Relaxed structures from a DFT study of gaseous MoCl3(NCMe); name: (acetonitrile)trichloromolybdenum

They can include metastable forms and fragments. An ion may have rearranged or come apart. Learned potentials proposed many of the starting structures.

The neutral form of MoCl3(NCMe) (2 C, 3 Cl, 3 H, 1 Mo and 1 N atoms, quartet), relaxed in ωB97X-D3(BJ):
10
pbc="F F F"
Mo 1.853 -0.287 -1.494
Cl 0.305 -1.227 -2.873
Cl 2.796 -1.404 0.251
Cl 3.612 0.2 -2.87
C -1.807 0.529 1.472
C -0.689 0.311 0.566
N 0.187 0.132 -0.144
H -2.712 0.101 1.037
H -1.949 1.6 1.628
H -1.596 0.045 2.427

The cation of MoCl3(NCMe) (2 C, 3 Cl, 3 H, 1 Mo and 1 N atoms, charge +1, triplet), relaxed in ωB97X-D3(BJ):
10
pbc="F F F"
Mo 0.761 -0.369 -2.196
Cl -1.04 -1.215 -3.115
Cl 2.422 -1.755 -1.85
Cl 1.3 1.668 -2.797
C -0.735 0.357 2.122
C -0.264 0.128 0.771
N 0.108 -0.053 -0.297
H -0.56 1.402 2.387
H -0.189 -0.297 2.805
H -1.803 0.135 2.169

The anion of MoCl3(NCMe) (2 C, 3 Cl, 3 H, 1 Mo and 1 N atoms, charge -1, quintet), relaxed in ωB97X-D3(BJ):
10
pbc="F F F"
Mo -2.158 -0.872 0.417
Cl -1.994 -1.666 -1.885
Cl -1.897 0.087 2.644
Cl -4.341 -1.767 0.809
C 2.181 0.883 -0.421
C 0.852 0.352 -0.152
N -0.193 -0.068 0.055
H 2.767 0.891 0.5
H 2.101 1.901 -0.803
H 2.682 0.26 -1.163
